Relaxed structures from a DFT study of the reaction O-H* + SiMe3(NEt2) → O-SiMe3* + HNEt2 (first ligand exchange) on hydroxylated monoclinic HfO2(-111), with 2.3 terminal OH and 2.3 bridging OH per nm²

They can include metastable forms and reference structures, such as a clean host or a free molecule. Learned potentials proposed many of the starting structures, and made any amorphous part.

A slab (C7H31Hf36NO78Si), relaxed in r2SCAN+rVV10 with the first 45 atoms held:
154
Lattice="11.8704 0 0 -4.9449 11.0328 0 0 0 30" pbc="T T F"
H 5.751 0.775 6.004
H 0.148 4.439 6
H 6.411 8.122 6.001
O 6.536 0.742 6.556
O 0.933 4.409 6.553
O 7.196 8.091 6.554
H 7.313 2.317 6.789
H 1.708 5.995 6.787
H -3.897 9.674 6.787
O 7.827 3.063 7.194
O 2.221 6.74 7.193
O -3.384 10.418 7.194
O 10.59 0.437 7.717
O 4.985 4.115 7.717
O -0.62 7.793 7.717
O 4.18 0.523 7.891
O -1.425 4.201 7.891
O 4.84 7.878 7.891
O 1.743 1.992 8.309
Hf 9.5 2.307 8.263
O 8.008 5.67 8.308
Hf 3.895 5.984 8.263
O 2.403 9.348 8.307
Hf -1.71 9.662 8.263
Hf 6.26 0.164 8.485
O 8.253 0.694 8.528
Hf 3.756 2.563 8.468
Hf 0.655 3.841 8.484
O 2.648 4.372 8.528
Hf -1.849 6.241 8.467
Hf 6.92 7.519 8.484
O -2.957 8.05 8.527
Hf 4.416 9.918 8.467
Hf 0.508 0.409 8.787
Hf 6.774 4.087 8.787
Hf 1.168 7.764 8.787
O 5.817 2.115 9.188
O 0.213 5.793 9.187
O 6.478 9.47 9.187
O -0.555 2.245 9.378
O 5.71 5.923 9.378
O 0.105 9.6 9.378
O 8.502 3.201 9.729
O 2.897 6.879 9.728
O -2.708 10.556 9.728
O 3.698 2.767 10.435
O -1.905 6.449 10.438
O 4.36 10.119 10.434
O 6.613 0.148 10.784
O 1.006 3.828 10.788
O 7.277 7.501 10.791
O 0.206 0.3 10.938
O 6.47 3.976 10.938
O 0.865 7.654 10.94
Hf 5.489 1.976 11.295
Hf -0.118 5.659 11.303
Hf 6.155 9.33 11.297
Hf -0.268 2.278 11.544
Hf 5.999 5.954 11.546
O 4.224 0.414 11.616
O -1.382 4.091 11.619
O 4.887 7.768 11.621
Hf 0.393 9.633 11.55
O 9.624 1.682 11.673
O 4.019 5.358 11.673
O -1.581 9.036 11.687
Hf 8.51 3.493 11.751
Hf 2.907 7.171 11.75
Hf -2.698 10.851 11.752
Hf 8.361 0.119 11.981
Hf 2.754 3.798 11.985
Hf -2.844 7.471 11.999
O 1.768 1.796 12.354
O 8.036 5.468 12.357
O 2.435 9.149 12.351
O 7.231 1.947 12.506
O 1.63 5.63 12.507
O -3.967 9.307 12.501
O 4.55 3.006 12.848
O 5.214 10.37 12.839
O -1.058 6.674 12.866
O -0.28 2.538 13.577
O 5.978 6.194 13.577
O 0.395 9.911 13.578
O 8.797 3.508 13.915
O 3.204 7.2 13.92
O -2.409 10.896 13.929
O 2.421 3.665 14.08
O -3.188 7.325 14.098
O 3.093 11.014 14.081
Hf 1.468 1.686 14.509
Hf 7.732 5.349 14.507
Hf 2.138 9.036 14.501
O 6.252 8.741 14.704
O 5.593 1.395 14.763
Hf 7.588 1.922 14.804
Hf 4.493 3.218 14.81
O -0.008 5.069 14.775
Hf 1.984 5.606 14.807
Hf -1.116 6.884 14.844
Hf -3.616 9.279 14.808
Hf 5.16 10.562 14.803
O 0.241 0.097 15.008
Hf -1.266 3.461 15.038
O 6.508 3.768 15.019
Hf 5.01 7.148 15.032
O 0.908 7.453 14.995
Hf -0.605 10.824 15.046
O -1.534 8.926 15.349
O 9.661 1.566 15.418
O 4.058 5.246 15.413
O 3.257 1.688 15.572
O -2.359 5.306 15.562
O 3.931 9.018 15.574
O 0.414 2.711 16.107
O 6.689 6.4 16.102
O 1.112 10.061 16.086
H 0.932 3.463 16.499
H 7.205 7.149 16.499
H 1.626 10.816 16.482
O 7.313 1.323 16.742
O 1.721 5.012 16.744
O 7.954 8.732 16.719
H 2.538 4.955 17.247
H 8.126 1.273 17.253
H -1.812 6.799 17.362
H -0.248 7.707 17.356
H -3.237 8.919 17.4
H -1.619 11.015 17.38
H -0.376 9.827 17.808
H -4.362 10.932 17.831
C -0.941 7.106 17.952
C -1.147 10.473 18.228
H -0.411 6.201 18.258
H 1.69 1.159 18.378
H 5.253 0.994 18.555
C 1.025 0.361 18.715
N -2.155 9.624 18.853
C 4.463 0.487 19.116
H 0.227 0.83 19.292
H 7.974 7.148 19.427
Si -1.597 8.064 19.426
H 3.755 1.242 19.461
C -3.205 10.358 19.574
H -3.935 9.625 19.922
H 4.915 0.019 19.993
C -3.061 7.15 20.132
H 9.086 6.108 20.316
H 0.663 8.663 20.275
H -2.799 10.848 20.472
C -0.235 8.21 20.701
H 0.045 7.222 21.078
H 8.46 7.568 21.078
H -0.544 8.816 21.556

A slab (C7H31Hf36NO78Si), relaxed in r2SCAN+rVV10 with the first 45 atoms held:
154
Lattice="11.8704 0 0 -4.9449 11.0328 0 0 0 30" pbc="T T F"
H 5.751 0.775 6.004
H 0.148 4.439 6
H 6.411 8.122 6.001
O 6.536 0.742 6.556
O 0.933 4.409 6.553
O 7.196 8.091 6.554
H 7.313 2.317 6.789
H 1.708 5.995 6.787
H -3.897 9.674 6.787
O 7.827 3.063 7.194
O 2.221 6.74 7.193
O -3.384 10.418 7.194
O 10.59 0.437 7.717
O 4.985 4.115 7.717
O -0.62 7.793 7.717
O 4.18 0.523 7.891
O -1.425 4.201 7.891
O 4.84 7.878 7.891
O 1.743 1.992 8.309
Hf 9.5 2.307 8.263
O 8.008 5.67 8.308
Hf 3.895 5.984 8.263
O 2.403 9.348 8.307
Hf -1.71 9.662 8.263
Hf 6.26 0.164 8.485
O 8.253 0.694 8.528
Hf 3.756 2.563 8.468
Hf 0.655 3.841 8.484
O 2.648 4.372 8.528
Hf -1.849 6.241 8.467
Hf 6.92 7.519 8.484
O -2.957 8.05 8.527
Hf 4.416 9.918 8.467
Hf 0.508 0.409 8.787
Hf 6.774 4.087 8.787
Hf 1.168 7.764 8.787
O 5.817 2.115 9.188
O 0.213 5.793 9.187
O 6.478 9.47 9.187
O -0.555 2.245 9.378
O 5.71 5.923 9.378
O 0.105 9.6 9.378
O 8.502 3.201 9.729
O 2.897 6.879 9.728
O -2.708 10.556 9.728
O 3.698 2.766 10.435
O -1.906 6.445 10.435
O 4.359 10.12 10.435
O 6.614 0.149 10.786
O 1.007 3.827 10.788
O 7.274 7.503 10.789
O 0.205 0.3 10.938
O 6.469 3.975 10.938
O 0.866 7.655 10.94
Hf 5.49 1.977 11.296
Hf -0.116 5.656 11.298
Hf 6.153 9.332 11.297
Hf -0.268 2.277 11.547
Hf 5.998 5.953 11.545
O 4.224 0.414 11.616
O -1.38 4.09 11.622
O 4.886 7.768 11.622
Hf 0.393 9.633 11.551
O 9.625 1.681 11.676
O 4.019 5.358 11.674
O -1.582 9.037 11.684
Hf 8.511 3.493 11.752
Hf 2.907 7.172 11.751
Hf -2.698 10.851 11.753
Hf 8.361 0.118 11.986
Hf 2.754 3.796 11.986
Hf -2.848 7.473 11.989
O 1.767 1.796 12.356
O 8.033 5.468 12.354
O 2.434 9.148 12.355
O 7.235 1.949 12.507
O 1.63 5.629 12.507
O -3.969 9.307 12.503
O 4.55 3.007 12.848
O 5.215 10.369 12.845
O -1.055 6.679 12.852
O -0.282 2.53 13.581
O 5.979 6.198 13.576
O 0.394 9.911 13.578
O 8.8 3.519 13.922
O 3.199 7.2 13.922
O -2.41 10.894 13.927
O 2.422 3.66 14.083
O -3.191 7.324 14.08
O 3.09 11.014 14.085
Hf 1.469 1.681 14.515
Hf 7.732 5.355 14.508
Hf 2.134 9.036 14.508
O 6.251 8.742 14.721
O 5.594 1.392 14.752
Hf 7.589 1.924 14.807
Hf 4.494 3.214 14.811
O -0.009 5.067 14.758
Hf 1.984 5.604 14.803
Hf -1.115 6.888 14.819
Hf -3.617 9.272 14.809
Hf 5.158 10.563 14.81
O 0.245 0.088 15.024
Hf -1.262 3.463 15.04
O 6.508 3.769 15.016
Hf 5.009 7.142 15.034
O 0.906 7.45 15.006
Hf -0.606 10.829 15.044
O -1.535 8.92 15.335
O 9.662 1.567 15.415
O 4.054 5.244 15.413
O 3.261 1.678 15.574
O -2.349 5.332 15.571
O 3.926 9.018 15.577
O 0.415 2.711 16.108
O 6.686 6.396 16.097
O 1.094 10.061 16.097
H 0.932 3.464 16.501
H 7.211 7.172 16.458
H 1.608 10.816 16.493
O 7.306 1.323 16.737
O 1.708 5.012 16.739
O 7.993 8.632 16.701
H 8.104 1.282 17.27
H 2.518 4.945 17.252
H -3.142 8.499 17.338
H -0.335 8.37 17.357
H -0.936 6.725 17.584
H -2.402 10.633 17.585
H -0.615 10.468 17.729
H 8.805 5.375 17.948
C -0.66 7.652 18.112
C -1.554 10.614 18.274
H 1.362 7.008 18.424
H 3.451 0.558 18.758
H 6.86 7.724 18.807
N -1.878 8.161 18.763
H -1.721 4.938 19.014
C 9.14 5.357 18.988
C 0.517 7.339 19.028
C -1.733 9.514 19.317
H 8.485 4.675 19.538
H 0.826 8.22 19.594
H 0.279 6.542 19.735
Si -2.82 7.052 19.761
C 7.281 7.645 19.81
H -2.638 9.735 19.89
H -0.899 9.564 20.032
H 7.177 8.619 20.294
H 6.677 6.935 20.383
C -2.19 6.991 21.527
H -1.183 6.578 21.599
H -2.174 7.985 21.981
H -2.848 6.368 22.139

A slab (C7H31Hf36NO78Si), relaxed in r2SCAN+rVV10 with the first 45 atoms held:
154
Lattice="11.8704 0 0 -4.9449 11.0328 0 0 0 30" pbc="T T F"
H 5.751 0.775 6.004
H 0.148 4.439 6
H 6.411 8.122 6.001
O 6.536 0.742 6.556
O 0.933 4.409 6.553
O 7.196 8.091 6.554
H 7.313 2.317 6.789
H 1.708 5.995 6.787
H -3.897 9.674 6.787
O 7.827 3.063 7.194
O 2.221 6.74 7.193
O -3.384 10.418 7.194
O 10.59 0.437 7.717
O 4.985 4.115 7.717
O -0.62 7.793 7.717
O 4.18 0.523 7.891
O -1.425 4.201 7.891
O 4.84 7.878 7.891
O 1.743 1.992 8.309
Hf 9.5 2.307 8.263
O 8.008 5.67 8.308
Hf 3.895 5.984 8.263
O 2.403 9.348 8.307
Hf -1.71 9.662 8.263
Hf 6.26 0.164 8.485
O 8.253 0.694 8.528
Hf 3.756 2.563 8.468
Hf 0.655 3.841 8.484
O 2.648 4.372 8.528
Hf -1.849 6.241 8.467
Hf 6.92 7.519 8.484
O -2.957 8.05 8.527
Hf 4.416 9.918 8.467
Hf 0.508 0.409 8.787
Hf 6.774 4.087 8.787
Hf 1.168 7.764 8.787
O 5.817 2.115 9.188
O 0.213 5.793 9.187
O 6.478 9.47 9.187
O -0.555 2.245 9.378
O 5.71 5.923 9.378
O 0.105 9.6 9.378
O 8.502 3.201 9.729
O 2.897 6.879 9.728
O -2.708 10.556 9.728
O 3.699 2.766 10.434
O -1.905 6.442 10.434
O 4.359 10.117 10.433
O 6.614 0.147 10.784
O 1.009 3.829 10.788
O 7.271 7.504 10.794
O 0.204 0.297 10.936
O 6.469 3.983 10.946
O 0.866 7.652 10.939
Hf 5.493 1.979 11.294
Hf -0.113 5.655 11.293
Hf 6.154 9.329 11.291
Hf -0.269 2.276 11.541
Hf 0.391 9.631 11.538
O 4.224 0.413 11.611
O -1.38 4.092 11.617
Hf 5.99 5.963 11.598
O 4.885 7.767 11.614
O 9.624 1.68 11.671
Hf 8.508 3.497 11.747
O 4.021 5.355 11.691
O -1.588 9.038 11.673
Hf -2.699 10.852 11.749
Hf 2.918 7.171 11.758
Hf 8.361 0.121 11.977
Hf 2.758 3.788 11.981
Hf -2.849 7.476 11.98
O 1.769 1.791 12.349
O 2.431 9.144 12.348
O 8.032 5.477 12.353
O 7.235 1.954 12.497
O 1.636 5.631 12.513
O -3.979 9.307 12.513
O 4.55 2.997 12.848
O -1.05 6.689 12.837
O 5.217 10.352 12.843
O -0.284 2.52 13.568
O 5.973 6.235 13.64
O 0.383 9.896 13.567
O 8.803 3.516 13.912
O -2.404 10.877 13.919
O 3.218 7.208 13.954
O 2.422 3.646 14.071
O -3.17 7.34 14.077
O 3.078 11.027 14.06
Hf 1.466 1.679 14.51
Hf 7.73 5.36 14.49
Hf 2.127 9.033 14.485
O -0.011 5.062 14.709
O 5.598 1.389 14.751
Hf 7.591 1.925 14.794
Hf 4.49 3.206 14.811
Hf 1.988 5.597 14.768
Hf -1.108 6.878 14.798
Hf -3.613 9.279 14.794
Hf 5.159 10.578 14.796
O 6.26 8.749 14.853
O 0.249 0.089 15.002
Hf -1.259 3.465 15.025
O 6.507 3.769 14.997
O 0.905 7.438 15.013
Hf -0.597 10.821 15.031
Hf 4.986 7.159 15.225
O 9.658 1.564 15.407
O 4.039 5.226 15.405
O -1.521 8.92 15.388
O 3.901 9.072 15.524
O 3.259 1.661 15.576
O -2.332 5.335 15.566
O 0.399 2.695 16.086
O 6.793 6.366 16.098
O 1.082 10.061 16.1
H 0.924 3.472 16.456
H 7.328 7.097 16.49
H 1.599 10.816 16.485
O 7.319 1.338 16.736
O 1.668 4.88 16.677
O -3.76 8.702 16.752
H 2.736 7.478 16.937
H 2.498 4.735 17.137
H 8.136 1.293 17.24
H 5.724 4.25 17.187
H -2.891 8.653 17.161
H 6.18 8.83 17.581
H 4.544 9.472 17.632
N 4.668 7.391 17.82
C 3.179 7.309 17.926
H 4.146 4.059 18.012
C 5.188 4.366 18.129
C 5.222 8.759 18.1
H 2.918 6.284 18.185
H 7.83 5.624 18.506
H 2.626 9.291 18.649
H 7.595 7.351 18.718
Si 5.428 6.084 18.824
H 1.379 8.064 18.761
H 5.636 3.677 18.852
C 2.45 8.241 18.882
C 7.262 6.372 19.062
H 5.871 10.19 19.535
C 5.451 9.18 19.55
H 2.712 8.054 19.923
H 7.519 6.28 20.121
H 6.173 8.546 20.063
H 4.538 9.209 20.14
H 3.53 5.803 20.447
C 4.595 6.034 20.51
H 5.061 5.227 21.083
H 4.709 6.952 21.087

A slab (C7H31Hf36NO78Si), relaxed in r2SCAN+rVV10 with the first 45 atoms held:
154
Lattice="11.8704 0 0 -4.9449 11.0328 0 0 0 30" pbc="T T F"
H 5.751 0.775 6.004
H 0.148 4.439 6
H 6.411 8.122 6.001
O 6.536 0.742 6.556
O 0.933 4.409 6.553
O 7.196 8.091 6.554
H 7.313 2.317 6.789
H 1.708 5.995 6.787
H -3.897 9.674 6.787
O 7.827 3.063 7.194
O 2.221 6.74 7.193
O -3.384 10.418 7.194
O 10.59 0.437 7.717
O 4.985 4.115 7.717
O -0.62 7.793 7.717
O 4.18 0.523 7.891
O -1.425 4.201 7.891
O 4.84 7.878 7.891
O 1.743 1.992 8.309
Hf 9.5 2.307 8.263
O 8.008 5.67 8.308
Hf 3.895 5.984 8.263
O 2.403 9.348 8.307
Hf -1.71 9.662 8.263
Hf 6.26 0.164 8.485
O 8.253 0.694 8.528
Hf 3.756 2.563 8.468
Hf 0.655 3.841 8.484
O 2.648 4.372 8.528
Hf -1.849 6.241 8.467
Hf 6.92 7.519 8.484
O -2.957 8.05 8.527
Hf 4.416 9.918 8.467
Hf 0.508 0.409 8.787
Hf 6.774 4.087 8.787
Hf 1.168 7.764 8.787
O 5.817 2.116 9.188
O 0.213 5.793 9.187
O 6.478 9.47 9.187
O -0.556 2.245 9.378
O 5.71 5.923 9.378
O 0.104 9.6 9.378
O 8.502 3.201 9.728
O 2.897 6.879 9.728
O -2.708 10.556 9.728
O 3.697 2.766 10.435
O -1.905 6.449 10.438
O 4.36 10.119 10.434
O 6.613 0.148 10.784
O 1.006 3.828 10.788
O 7.277 7.501 10.792
O 0.206 0.3 10.938
O 6.47 3.976 10.939
O 0.865 7.655 10.941
Hf 5.489 1.977 11.295
Hf -0.118 5.659 11.303
Hf 6.155 9.33 11.296
Hf -0.268 2.278 11.544
Hf 5.999 5.954 11.545
Hf 0.393 9.633 11.55
O 4.224 0.414 11.615
O -1.382 4.09 11.618
O 4.887 7.768 11.621
O 9.624 1.682 11.673
O 4.019 5.358 11.672
O -1.58 9.037 11.688
Hf 8.51 3.492 11.751
Hf 2.907 7.171 11.75
Hf -2.698 10.851 11.752
Hf 8.361 0.119 11.981
Hf 2.753 3.798 11.984
Hf -2.844 7.471 11.999
O 1.767 1.796 12.355
O 8.036 5.468 12.358
O 2.435 9.149 12.351
O 7.231 1.947 12.506
O 1.63 5.63 12.507
O -3.967 9.307 12.502
O 4.55 3.007 12.847
O 5.214 10.37 12.84
O -1.058 6.673 12.866
O -0.281 2.537 13.578
O 5.979 6.194 13.577
O 0.397 9.914 13.577
O 8.797 3.507 13.915
O 3.204 7.201 13.92
O -2.41 10.897 13.929
O 2.42 3.666 14.08
O -3.19 7.324 14.098
O 3.093 11.014 14.081
Hf 1.468 1.686 14.509
Hf 7.731 5.349 14.507
Hf 2.138 9.036 14.501
O 6.252 8.741 14.705
O 5.594 1.394 14.761
Hf 7.588 1.922 14.804
Hf 4.493 3.219 14.809
O -0.008 5.068 14.776
Hf 1.983 5.606 14.807
Hf -1.117 6.884 14.844
Hf -3.616 9.279 14.809
Hf 5.16 10.563 14.803
O 0.242 0.096 15.01
Hf -1.266 3.461 15.039
O 6.508 3.767 15.019
Hf 5.01 7.147 15.032
O 0.908 7.453 14.992
Hf -0.605 10.825 15.042
O -1.533 8.925 15.341
O 9.661 1.566 15.419
O 4.058 5.246 15.412
O 3.258 1.689 15.571
O -2.359 5.305 15.563
O 3.93 9.019 15.575
O 0.415 2.711 16.108
O 6.688 6.398 16.102
O 1.108 10.059 16.088
H 0.934 3.463 16.499
H 7.205 7.148 16.498
H 1.622 10.815 16.484
O 7.311 1.323 16.742
O 1.723 5.012 16.745
O 7.959 8.721 16.718
H 2.542 4.952 17.245
H 8.122 1.273 17.255
H -0.245 7.74 17.311
H -1.802 6.82 17.363
H -3.24 8.901 17.408
H -1.736 11.013 17.367
H -0.43 9.881 17.768
C -0.912 7.128 17.925
H -4.467 10.815 17.922
H -0.365 6.226 18.209
C -1.216 10.501 18.203
H 1.548 1.094 18.419
H 5.136 1.073 18.48
C 0.933 0.27 18.785
N -2.167 9.612 18.865
C 4.376 0.548 19.064
H 0.139 0.707 19.394
H 3.65 1.284 19.412
Si -1.519 8.081 19.422
H 8.099 7.058 19.571
C -3.22 10.305 19.621
H 4.864 0.108 19.936
H -3.903 9.544 20.003
H 0.761 8.786 20.121
C -2.9 7.121 20.228
H -2.563 6.1 20.426
H -2.801 10.82 20.499
C -0.086 8.295 20.608
H 0.263 7.323 20.967
H -3.218 7.551 21.179
H -0.365 8.892 21.479

A slab (C3H20Hf36O78Si), relaxed in r2SCAN+rVV10 with the first 45 atoms held:
138
Lattice="11.8704 0 0 -4.9449 11.0328 0 0 0 30" pbc="T T F"
H 5.751 0.775 6.004
H 0.148 4.439 6
H 6.411 8.122 6.001
O 6.536 0.742 6.556
O 0.933 4.409 6.553
O 7.196 8.091 6.554
H 7.313 2.317 6.789
H 1.708 5.995 6.787
H -3.897 9.674 6.787
O 7.827 3.063 7.194
O 2.221 6.74 7.193
O -3.384 10.418 7.194
O 10.59 0.437 7.717
O 4.985 4.115 7.717
O -0.62 7.793 7.717
O 4.18 0.523 7.891
O -1.425 4.201 7.891
O 4.84 7.878 7.891
O 1.743 1.992 8.309
Hf 9.5 2.307 8.263
O 8.008 5.67 8.308
Hf 3.895 5.984 8.263
O 2.403 9.348 8.307
Hf -1.71 9.662 8.263
Hf 6.26 0.164 8.485
O 8.253 0.694 8.528
Hf 3.756 2.563 8.468
Hf 0.655 3.841 8.484
O 2.648 4.372 8.528
Hf -1.849 6.241 8.467
Hf 6.92 7.519 8.484
O -2.957 8.05 8.527
Hf 4.416 9.918 8.467
Hf 0.508 0.409 8.787
Hf 6.774 4.087 8.787
Hf 1.168 7.764 8.787
O 5.817 2.115 9.188
O 0.213 5.793 9.187
O 6.478 9.47 9.187
O -0.555 2.245 9.378
O 5.71 5.923 9.378
O 0.105 9.6 9.378
O 8.502 3.201 9.729
O 2.897 6.879 9.728
O -2.708 10.556 9.728
O 3.7 2.767 10.435
O -1.906 6.449 10.435
O 4.358 10.119 10.436
O 6.615 0.148 10.787
O 1.008 3.827 10.786
O 7.273 7.503 10.79
O 0.205 0.3 10.939
O 6.472 3.977 10.94
O 0.865 7.654 10.939
Hf 5.492 1.976 11.297
Hf -0.116 5.655 11.297
Hf 6.149 9.334 11.301
Hf -0.268 2.277 11.545
Hf 5.999 5.953 11.547
Hf 0.394 9.633 11.548
O 4.225 0.414 11.616
O -1.381 4.091 11.615
O 4.887 7.767 11.628
O 9.625 1.682 11.677
O 4.02 5.359 11.674
O -1.582 9.036 11.683
Hf 8.512 3.493 11.751
Hf 2.905 7.172 11.751
Hf -2.698 10.85 11.751
Hf 8.362 0.117 11.991
Hf 2.756 3.797 11.985
Hf -2.85 7.474 11.991
O 1.773 1.795 12.352
O 8.04 5.471 12.357
O 2.431 9.147 12.358
O 7.237 1.949 12.508
O 1.63 5.628 12.503
O -3.97 9.307 12.502
O 4.554 3.008 12.849
O 5.209 10.368 12.849
O -1.061 6.68 12.852
O -0.272 2.547 13.573
O 5.985 6.188 13.58
O 0.392 9.908 13.576
O 8.801 3.526 13.921
O 3.196 7.196 13.919
O -2.408 10.886 13.924
O 2.427 3.66 14.082
O -3.195 7.33 14.099
O 3.087 11.009 14.09
Hf 1.473 1.684 14.502
Hf 7.741 5.35 14.509
Hf 2.127 9.033 14.513
O -0.006 5.066 14.748
O 6.244 8.739 14.705
O 5.598 1.393 14.754
Hf 7.593 1.923 14.81
Hf 4.498 3.211 14.813
Hf 1.986 5.6 14.808
Hf -1.112 6.888 14.816
Hf -3.614 9.285 14.802
Hf 5.152 10.561 14.82
O 0.241 0.097 14.975
Hf -1.258 3.467 15.035
O 6.512 3.77 15.022
Hf 5.002 7.146 15.021
O 0.904 7.446 15.004
Hf -0.599 10.819 15.043
O 9.668 1.573 15.393
O 4.06 5.245 15.41
O -1.532 8.912 15.352
O 3.263 1.668 15.571
O -2.343 5.334 15.576
O 3.917 9.004 15.574
O 0.415 2.699 16.105
O 6.685 6.399 16.11
O 1.077 10.063 16.103
H 0.931 3.45 16.504
H 7.204 7.122 16.519
H 1.597 10.812 16.503
O 7.328 1.31 16.733
O 1.703 4.999 16.734
O -3.892 8.891 16.745
H 8.125 1.248 17.267
H 2.492 4.958 17.28
H 11.057 0.386 17.362
H 5.221 9.879 17.638
H 2.104 0.632 17.785
C 6.009 10.545 18.015
Si -4.222 9.637 18.164
H -1.889 10.364 18.53
C -2.863 10.864 18.531
H 5.658 10.917 18.982
H 6.739 7.623 19.289
H 1.957 0.306 19.507
C 7.535 8.342 19.5
H -3.401 7.783 19.578
H 7.328 8.786 20.477

A slab (C3H20Hf36O78Si), relaxed in r2SCAN+rVV10 with the first 45 atoms held:
138
Lattice="11.8704 0 0 -4.9449 11.0328 0 0 0 30" pbc="T T F"
H 5.751 0.775 6.004
H 0.148 4.439 6
H 6.411 8.122 6.001
O 6.536 0.742 6.556
O 0.933 4.409 6.553
O 7.196 8.091 6.554
H 7.313 2.317 6.789
H 1.708 5.995 6.787
H -3.897 9.674 6.787
O 7.827 3.063 7.194
O 2.221 6.74 7.193
O -3.384 10.418 7.194
O 10.59 0.437 7.717
O 4.985 4.115 7.717
O -0.62 7.793 7.717
O 4.18 0.523 7.891
O -1.425 4.201 7.891
O 4.84 7.878 7.891
O 1.743 1.992 8.309
Hf 9.5 2.307 8.263
O 8.008 5.67 8.308
Hf 3.895 5.984 8.263
O 2.403 9.348 8.307
Hf -1.71 9.662 8.263
Hf 6.26 0.164 8.485
O 8.253 0.694 8.528
Hf 3.756 2.563 8.468
Hf 0.655 3.841 8.484
O 2.648 4.372 8.528
Hf -1.849 6.241 8.467
Hf 6.92 7.519 8.484
O -2.957 8.05 8.527
Hf 4.416 9.918 8.467
Hf 0.508 0.409 8.787
Hf 6.774 4.087 8.787
Hf 1.168 7.764 8.787
O 5.817 2.115 9.188
O 0.213 5.793 9.187
O 6.478 9.47 9.187
O -0.555 2.245 9.378
O 5.71 5.923 9.378
O 0.105 9.6 9.378
O 8.502 3.201 9.729
O 2.897 6.879 9.728
O -2.708 10.556 9.728
O 3.699 2.768 10.434
O -1.906 6.448 10.437
O 4.36 10.12 10.436
O 6.614 0.147 10.785
O 1.006 3.827 10.786
O 7.276 7.503 10.791
O 0.206 0.298 10.939
O 6.47 3.976 10.938
O 0.864 7.656 10.94
Hf 5.49 1.977 11.296
Hf -0.116 5.656 11.298
Hf 6.153 9.332 11.297
Hf -0.268 2.277 11.544
Hf 5.998 5.954 11.546
O 4.222 0.414 11.612
O -1.381 4.089 11.619
O 4.887 7.768 11.621
Hf 0.393 9.634 11.551
O 9.625 1.679 11.673
O 4.02 5.361 11.675
O -1.583 9.037 11.687
Hf 8.511 3.49 11.751
Hf 2.906 7.173 11.751
Hf -2.697 10.851 11.752
Hf 8.36 0.117 11.986
Hf 2.755 3.799 11.984
Hf -2.847 7.472 11.995
O 1.769 1.797 12.352
O 8.036 5.467 12.356
O 2.433 9.148 12.356
O 7.234 1.947 12.503
O 1.63 5.632 12.502
O -3.97 9.306 12.51
O 4.551 3.009 12.846
O 5.215 10.363 12.848
O -1.06 6.676 12.856
O -0.281 2.529 13.577
O 5.984 6.204 13.578
O 0.401 9.924 13.576
O 8.8 3.511 13.918
O 3.199 7.202 13.923
O -2.413 10.895 13.927
O 2.423 3.665 14.079
O -3.195 7.323 14.096
O 3.091 11.014 14.085
Hf 1.47 1.686 14.508
Hf 7.737 5.347 14.505
Hf 2.129 9.039 14.511
O 5.596 1.397 14.749
O -0.008 5.062 14.749
O 6.259 8.742 14.743
Hf 7.589 1.923 14.808
Hf 4.494 3.219 14.808
Hf 1.982 5.605 14.808
Hf -1.115 6.88 14.823
Hf -3.611 9.282 14.803
Hf 5.159 10.565 14.811
O 0.246 0.091 15.018
Hf -1.261 3.46 15.039
O 6.509 3.771 15.013
Hf 5.004 7.145 15.031
O 0.903 7.449 15.002
Hf -0.601 10.832 15.047
O -1.519 8.917 15.307
O 9.666 1.564 15.414
O 4.059 5.249 15.41
O 3.263 1.685 15.562
O -2.35 5.314 15.566
O 3.925 9.02 15.574
O 0.42 2.71 16.104
O 6.685 6.39 16.107
O 1.085 10.064 16.101
H 0.933 3.463 16.501
H 7.204 7.131 16.492
H 1.598 10.813 16.506
O 7.308 1.329 16.736
O 1.702 5.013 16.735
O -3.789 8.741 16.742
H 8.101 1.286 17.277
H 2.493 4.971 17.279
H -0.722 7.614 17.505
H 2.505 0.223 17.635
H -0.901 10.334 17.679
H -2.056 6.459 17.805
C -1.603 7.401 18.124
Si -2.836 8.816 18.078
C -1.896 10.445 18.129
H -1.223 7.244 19.138
H -1.715 10.776 19.155
H 7.34 7.759 19.536
C 7.908 8.693 19.561
H 7.19 9.516 19.572
H -3.406 8.72 20.5
